Relaxed surfaces of Ba3Bi2O8 (R-3m)

Miller indices refer to the conventional cell with roughly a = 6.1 Å, c = 21.8 Å. A slab's termination, or an adsorbate's site, needn't be the most stable one. Unless it was free, the lattice is the bulk crystal's, which may come from another functional.

A (01-15) slab (12 Ba, 8 Bi and 32 O atoms), relaxed in r2SCAN+rVV10 with the first 20 atoms held:
52
Lattice="6.1543 0 0 3.0772 11.449 0 0 0 28.7632" pbc="T T F"
O 3.077 3.287 12.12
Bi 6.154 8.119 12.598
Ba 6.154 3.631 12.71
Ba 3.077 5.904 12.69
Ba 3.077 10.492 12.7
Bi 3.077 1.416 12.802
O 6.154 6.249 13.281
O 1.447 1.096 13.901
O 4.707 1.096 13.901
O 6.154 9.372 14.138
O 3.077 7.478 14.625
O 1.447 4.304 14.862
O 4.707 4.304 14.862
O 3.077 10.6 15.482
Bi 3.077 3.984 15.961
Ba 6.154 1.769 16.053
Ba 6.154 6.357 16.063
Ba 6.154 10.945 16.073
Bi 3.077 8.73 16.165
O 3.077 2.113 16.644
O 1.803 1.107 8.519
O 4.351 1.107 8.519
O 6.154 3.801 8.496
O 6.154 7.487 8.627
Bi 6.154 0.891 9.295
Ba 3.077 3.235 9.348
Bi 6.154 5.602 9.344
Ba 6.154 10.317 9.289
Ba 3.077 7.761 9.527
O 3.077 10.303 9.494
O 1.684 5.467 10.428
O 4.47 5.467 10.428
O 6.154 1.551 11.19
O 4.51 8.444 11.52
O 7.798 8.444 11.52
O 6.154 11.363 11.497
O 4.721 8.405 17.243
O 7.587 8.405 17.243
O 3.077 5.486 17.267
O 6.154 3.849 17.573
O 4.762 11.382 18.335
O 7.547 11.382 18.335
Ba 6.154 9.088 19.236
O 6.154 6.546 19.269
Ba 3.077 2.165 19.415
Bi 3.077 11.247 19.419
Bi 6.154 4.509 19.468
Ba 3.077 6.532 19.474
O 3.077 9.363 20.136
O 1.803 4.293 20.244
O 4.351 4.293 20.244
O 6.154 1.599 20.267

A (11-20) slab (12 Ba, 8 Bi and 32 O atoms), relaxed in r2SCAN+rVV10 with the first 22 atoms held:
52
Lattice="8.0496 0 0 3.3444 9.5649 0 0 0 28.2916" pbc="T T F"
Ba 0 0 12.607
Ba 3.877 1.907 12.607
O 1.26 2.482 12.607
O 6.115 3.008 12.607
Bi 7.896 3.884 12.607
Bi 3.498 5.681 12.607
O 5.279 6.557 12.607
O 10.134 7.083 12.607
Ba 7.517 7.658 12.607
O 2.367 0.233 14.054
O 9.027 9.332 14.054
O 3.33 4.549 14.237
O 8.064 5.016 14.237
Bi 5.851 0.898 15.684
O 7.632 1.775 15.684
O 4.437 2.3 15.684
Ba 1.82 2.875 15.684
Ba 5.697 4.782 15.684
Ba 9.574 6.69 15.684
O 6.957 7.265 15.684
O 3.762 7.79 15.684
Bi 5.543 8.667 15.684
O 1.958 0.396 8.109
O 9.436 9.168 8.109
Bi 5.88 1.049 9.422
Bi 5.514 8.516 9.422
O 4.37 2.343 9.649
O 7.318 2.443 9.64
O 4.076 7.122 9.64
O 7.024 7.222 9.649
Ba 1.802 2.512 9.654
Ba 9.592 7.053 9.654
Ba 5.697 4.782 9.921
O 3.309 4.441 11.044
O 8.085 5.124 11.044
O 2.232 0.11 11.093
O 9.162 9.455 11.093
O 2.388 0.342 17.248
O 3.465 4.673 17.199
O 7.929 4.892 17.199
O 9.006 9.223 17.248
Ba 0 0 18.37
Ba 3.895 2.27 18.637
O 1.327 2.44 18.642
O 10.067 7.125 18.642
Ba 7.499 7.295 18.637
O 6.428 2.34 18.652
O 4.966 7.225 18.652
Bi 7.866 3.734 18.87
Bi 3.528 5.831 18.87
O 3.739 4.386 20.183
O 7.655 5.179 20.183

A (10-11) slab (12 Ba, 8 Bi and 32 O atoms), relaxed in r2SCAN+rVV10 with the first 22 atoms held:
52
Lattice="8.0496 0 0 -3.3444 11.3738 0 0 0 26.1511" pbc="T T F"
O 2.77 5.514 11.448
O -2.927 11.201 11.448
O 3.613 0.269 11.732
O 4.719 2.944 11.732
O 5.966 5.956 11.732
O -0.978 8.631 11.732
Ba 6.23 0.753 12.044
O -0.014 3.336 11.985
Ba 0.533 6.44 12.044
O 2.338 9.023 11.985
Ba 2.353 2.357 13.076
Ba 4.705 8.044 13.076
Ba 6.525 3.961 14.108
Ba 0.828 9.648 14.108
O 4.719 1.378 14.166
O -0.978 7.065 14.166
O -0.014 1.77 14.419
O 1.092 4.444 14.419
O 2.338 7.457 14.419
O 3.445 10.131 14.419
O 4.288 4.886 14.703
O -1.409 10.573 14.703
Ba 8.039 0.014 8.557
O 4.912 4.681 8.99
O -0.986 10.512 8.973
Ba -1.561 7.17 9.141
Ba 4.127 1.674 9.219
O 6.712 2.03 9.404
O 1.631 2.193 9.419
O 0.065 5.232 9.417
O 0.914 7.805 9.417
O 4.331 8.66 9.405
O 2.299 10.887 9.402
Bi 0.075 3.349 9.982
Bi 2.412 8.953 9.977
Bi 4.535 4.789 10.931
Bi -1.128 10.452 10.968
Bi 2.523 5.612 15.22
Bi -3.208 11.322 15.183
Bi 4.646 1.447 16.174
Bi -1.067 7.051 16.169
O 2.727 1.74 16.746
O 6.144 2.596 16.734
O -1.057 5.168 16.734
O 5.427 8.208 16.732
O 0.346 8.371 16.747
O 1.414 10.887 16.749
Ba 2.931 8.726 16.932
Ba 0.57 3.23 17.01
O 2.146 5.72 17.162
O 4.699 11.262 17.178
Ba -0.981 10.386 17.594

A (11-23) slab (12 Ba, 8 Bi and 32 O atoms), relaxed in r2SCAN+rVV10 with the first 26 atoms held:
52
Lattice="8.0496 0 0 2.3526 10.3967 0 0 0 29.0376" pbc="T T F"
Ba 3.877 10.052 11.966
O 3.33 4.819 12.231
Bi 3.498 2.851 12.486
O 9.31 9.787 12.476
O 8.064 4.605 12.645
O 6.115 9.545 12.943
Ba 5.697 5.997 13.103
O 5.279 2.448 13.263
O 3.33 7.389 13.562
O 2.084 2.207 13.73
Bi 7.896 9.142 13.721
O 8.064 7.175 13.976
Ba 7.517 1.942 14.241
Ba 1.524 5.12 14.797
O 3.33 10.284 15.062
O 6.957 4.855 15.307
Bi 3.498 8.316 15.316
O 8.064 10.069 15.476
O 3.762 4.613 15.774
Ba 3.344 1.065 15.934
O 5.279 7.913 16.094
O 0.978 2.457 16.393
Bi 5.543 4.21 16.552
O 2.084 7.671 16.561
O 5.711 2.242 16.807
Ba 7.517 7.407 17.072
O 5.018 6.23 8.228
Ba 3.717 4.266 9.177
O 6.762 9.135 9.465
Bi 5.759 7.425 9.619
O 1.259 4.574 9.786
O 5.912 3.433 10.114
Ba 5.657 0.722 10.548
O 3.34 1.884 10.737
O 4.078 7.714 10.734
Bi 7.773 3.784 10.82
O 6.975 6.31 10.821
O 8.039 1.811 11.264
Ba 1.607 6.726 11.492
Ba 7.434 0.336 17.545
O 9.052 5.25 17.774
O 2.067 0.752 18.217
Bi 1.268 3.278 18.218
O 5.701 5.177 18.3
O 7.316 9.745 18.303
Ba 3.385 6.34 18.49
O 3.13 3.629 18.924
O 7.782 2.488 19.252
Bi 5.635 10.034 19.418
O 4.632 8.324 19.572
Ba 5.324 2.796 19.861
O 4.024 0.831 20.81
